Relaxed structures: P63/mmc Ti(0001) on I-42m Ag2BaGeS4(100)

14 cells of Ti(0001) on 2 of Ag2BaGeS4(100), with [5-4-10] along [001]; the film is strained by +3.2% and +1.5% in the plane and −1.5% along its normal. The learned potential PET-MAD placed the film on the substrate, for up to three pairs of terminations. DFT then relaxed up to 6 Å on each side of the interface, with the rest of the substrate held and the rest of the film rigid, and the same atoms of each slab alone.

The interface (Ag28Ba14Ge14S56Ti70), relaxed in r2SCAN+rVV10:
182
Lattice="0 8.0011 0 -13.6251 0 0 0 0 48" pbc="T T F"
S -12.39 2.613 7.245
S -5.578 2.613 7.245
S -8.054 5.387 7.246
S -1.241 5.387 7.246
Ge -6.815 4.001 8.435
Ge -0.003 4.001 8.435
Ag -10.371 2.575 8.643
Ag -3.558 2.575 8.643
Ag -10.072 5.416 8.644
Ag -3.26 5.416 8.644
Ba -13.621 7.997 8.677
Ba -6.809 7.997 8.677
S -8.172 2.768 9.772
S -1.36 2.768 9.772
S -12.269 5.232 9.771
S -5.457 5.232 9.771
S -11.53 1.252 10.746
S -4.718 1.252 10.746
S -8.907 6.751 10.746
S -2.095 6.751 10.746
Ge -10.219 0.001 12.017
Ge -3.406 0.001 12.017
Ag -6.853 1.869 11.971
Ag -0.04 1.869 11.971
Ag -13.59 6.132 11.973
Ag -6.777 6.132 11.973
Ba -10.217 4.003 12.061
Ba -3.405 4.003 12.061
S -8.925 1.251 13.316
S -2.113 1.251 13.316
S -11.512 6.75 13.316
S -4.7 6.75 13.316
S -12.332 2.75 14.135
S -5.519 2.75 14.135
S -8.106 5.252 14.135
S -1.293 5.252 14.135
Ba -6.813 0 15.429
Ba 0 0 15.429
Ag -10.219 2 15.429
Ag -3.406 2 15.429
Ge -6.813 4.001 15.429
Ge 0 4.001 15.429
Ag -10.219 6.001 15.429
Ag -3.406 6.001 15.429
S -8.106 2.75 16.722
S -1.293 2.75 16.722
S -12.332 5.252 16.722
S -5.519 5.252 16.722
S -11.512 1.251 17.542
S -4.7 1.251 17.542
S -8.925 6.75 17.542
S -2.113 6.75 17.542
Ge -10.219 0 18.835
Ge -3.406 0 18.835
Ag -6.813 2 18.835
Ag 0 2 18.835
Ba -10.219 4.001 18.835
Ba -3.406 4.001 18.835
Ag -6.813 6.001 18.835
Ag 0 6.001 18.835
S -8.925 1.251 20.128
S -2.113 1.251 20.128
S -11.512 6.75 20.128
S -4.7 6.75 20.128
S -12.332 2.75 20.948
S -5.519 2.75 20.948
S -8.106 5.252 20.948
S -1.293 5.252 20.948
Ba -6.813 0 22.241
Ba 0 0 22.241
Ag -10.219 2 22.241
Ag -3.406 2 22.241
Ge -6.813 4.001 22.241
Ge 0 4.001 22.241
Ag -10.219 6.001 22.241
Ag -3.406 6.001 22.241
S -8.106 2.75 23.535
S -1.293 2.75 23.535
S -12.332 5.252 23.535
S -5.519 5.252 23.535
S -11.512 1.251 24.354
S -4.7 1.251 24.354
S -8.925 6.75 24.354
S -2.113 6.75 24.354
Ag -0.28 5.07 25.435
Ge -10.075 0.108 25.643
Ba -3.54 3.963 25.599
Ag -13.576 2.26 25.689
Ba -10.243 4.045 25.745
Ag -6.894 5.575 25.73
Ge -3.463 7.971 25.66
Ag -6.703 2.456 25.758
S -8.889 1.532 26.812
S -2.279 1.409 26.87
S -4.637 6.587 26.882
S -10.945 6.757 27.141
S -1.302 4.725 27.665
Ba -0.098 7.509 27.673
S -12.452 2.485 27.999
S -5.376 2.895 28.041
S -8.008 5.084 27.965
Ba -6.785 0.079 28.447
Ag -3.141 2.407 29.325
Ge -0.424 3.406 29.362
Ge -6.465 4.301 29.488
Ag -9.638 6.527 29.502
Ag -11.255 1.036 29.686
Ag -2.84 5.228 29.675
S -12.364 5.813 30.142
S -1.154 0.246 30.288
S -8.794 2.095 30.276
S -4.448 7.42 30.415
Ti -4.557 3.363 31.693
Ti -9.417 4.937 31.748
Ti -6.422 5.703 31.665
Ti -2.796 0.91 31.83
Ti -13.307 1.382 31.794
Ti -1.68 3.651 31.764
Ti -12.421 4.194 31.843
Ti -0.708 6.471 31.761
Ti -11.325 7.183 31.816
Ti -8.545 7.985 31.755
Ti -7.39 2.902 31.925
Ti -5.737 0.495 32.028
Ti -10.436 2.114 32.054
Ti -3.629 5.995 32.102
Ti -8.144 6.142 33.913
Ti -4.354 1.64 34.011
Ti -1.331 2.059 34.003
Ti -6.071 3.99 34.015
Ti -0.425 4.939 34.019
Ti -11.084 5.446 33.989
Ti -13.026 7.746 34.007
Ti -10.125 0.294 34.072
Ti -7.368 1.048 34.087
Ti -12.175 2.614 34.086
Ti -9.111 3.376 34.077
Ti -3.229 4.248 34.08
Ti -5.313 6.764 34.13
Ti -2.268 7.288 34.054
Ti -5.568 0.374 36.32
Ti -2.648 0.946 36.32
Ti -13.354 1.517 36.32
Ti -10.434 2.089 36.32
Ti -7.514 2.66 36.32
Ti -4.595 3.232 36.32
Ti -1.675 3.803 36.32
Ti -12.38 4.375 36.32
Ti -9.461 4.946 36.32
Ti -6.541 5.518 36.32
Ti -3.622 6.089 36.32
Ti -0.702 6.661 36.32
Ti -11.407 7.232 36.32
Ti -8.488 7.804 36.32
Ti -10.131 0.419 38.644
Ti -7.211 0.99 38.644
Ti -4.292 1.562 38.644
Ti -1.372 2.133 38.644
Ti -12.077 2.705 38.644
Ti -9.158 3.276 38.644
Ti -6.238 3.848 38.644
Ti -3.319 4.42 38.644
Ti -0.399 4.991 38.644
Ti -11.104 5.562 38.644
Ti -8.185 6.134 38.644
Ti -5.265 6.705 38.644
Ti -2.345 7.277 38.644
Ti -13.051 7.848 38.644
Ti -5.582 0.392 40.781
Ti -2.662 0.963 40.781
Ti -13.367 1.534 40.781
Ti -10.448 2.106 40.781
Ti -7.528 2.677 40.781
Ti -4.608 3.249 40.781
Ti -1.689 3.821 40.781
Ti -12.394 4.392 40.781
Ti -9.474 4.963 40.781
Ti -6.555 5.535 40.781
Ti -3.635 6.107 40.781
Ti -0.715 6.678 40.781
Ti -11.421 7.25 40.781
Ti -8.501 7.821 40.781

The strained slab of P63/mmc Ti(0001) alone (Ti70), relaxed in r2SCAN+rVV10:
70
Lattice="0 8.0011 0 -13.6251 0 0 0 0 22.4" pbc="T T F"
Ti -5.554 0.377 6.758
Ti -2.633 0.949 6.761
Ti -13.341 1.52 6.763
Ti -10.42 2.092 6.757
Ti -7.5 2.663 6.764
Ti -4.58 3.237 6.762
Ti -1.661 3.807 6.758
Ti -12.366 4.379 6.762
Ti -9.447 4.948 6.763
Ti -6.528 5.524 6.757
Ti -3.606 6.093 6.764
Ti -0.689 6.666 6.759
Ti -11.393 7.237 6.761
Ti -8.473 7.808 6.763
Ti -10.131 0.429 8.883
Ti -7.208 0.999 8.884
Ti -4.293 1.569 8.883
Ti -1.371 2.145 8.884
Ti -12.075 2.713 8.883
Ti -9.159 3.283 8.886
Ti -6.237 3.86 8.882
Ti -3.316 4.427 8.885
Ti -0.4 5 8.882
Ti -11.102 5.574 8.883
Ti -8.184 6.141 8.885
Ti -5.265 6.715 8.883
Ti -2.343 7.287 8.884
Ti -13.05 7.856 8.885
Ti -5.562 0.378 11.202
Ti -2.643 0.949 11.202
Ti -13.348 1.521 11.202
Ti -10.428 2.092 11.202
Ti -7.509 2.664 11.202
Ti -4.589 3.235 11.202
Ti -1.669 3.807 11.202
Ti -12.375 4.378 11.202
Ti -9.455 4.95 11.202
Ti -6.535 5.521 11.202
Ti -3.616 6.093 11.202
Ti -0.696 6.664 11.202
Ti -11.401 7.236 11.202
Ti -8.482 7.807 11.202
Ti -10.125 0.422 13.525
Ti -7.206 0.994 13.525
Ti -4.286 1.565 13.525
Ti -1.366 2.137 13.525
Ti -12.072 2.708 13.525
Ti -9.152 3.28 13.525
Ti -6.232 3.851 13.525
Ti -3.313 4.423 13.525
Ti -0.393 4.995 13.525
Ti -11.098 5.566 13.525
Ti -8.179 6.138 13.525
Ti -5.259 6.709 13.525
Ti -2.339 7.28 13.525
Ti -13.045 7.852 13.525
Ti -5.576 0.395 15.663
Ti -2.656 0.967 15.663
Ti -13.362 1.538 15.663
Ti -10.442 2.11 15.663
Ti -7.522 2.681 15.663
Ti -4.603 3.252 15.663
Ti -1.683 3.824 15.663
Ti -12.388 4.396 15.663
Ti -9.469 4.967 15.663
Ti -6.549 5.539 15.663
Ti -3.629 6.11 15.663
Ti -0.71 6.682 15.663
Ti -11.415 7.253 15.663
Ti -8.495 7.825 15.663
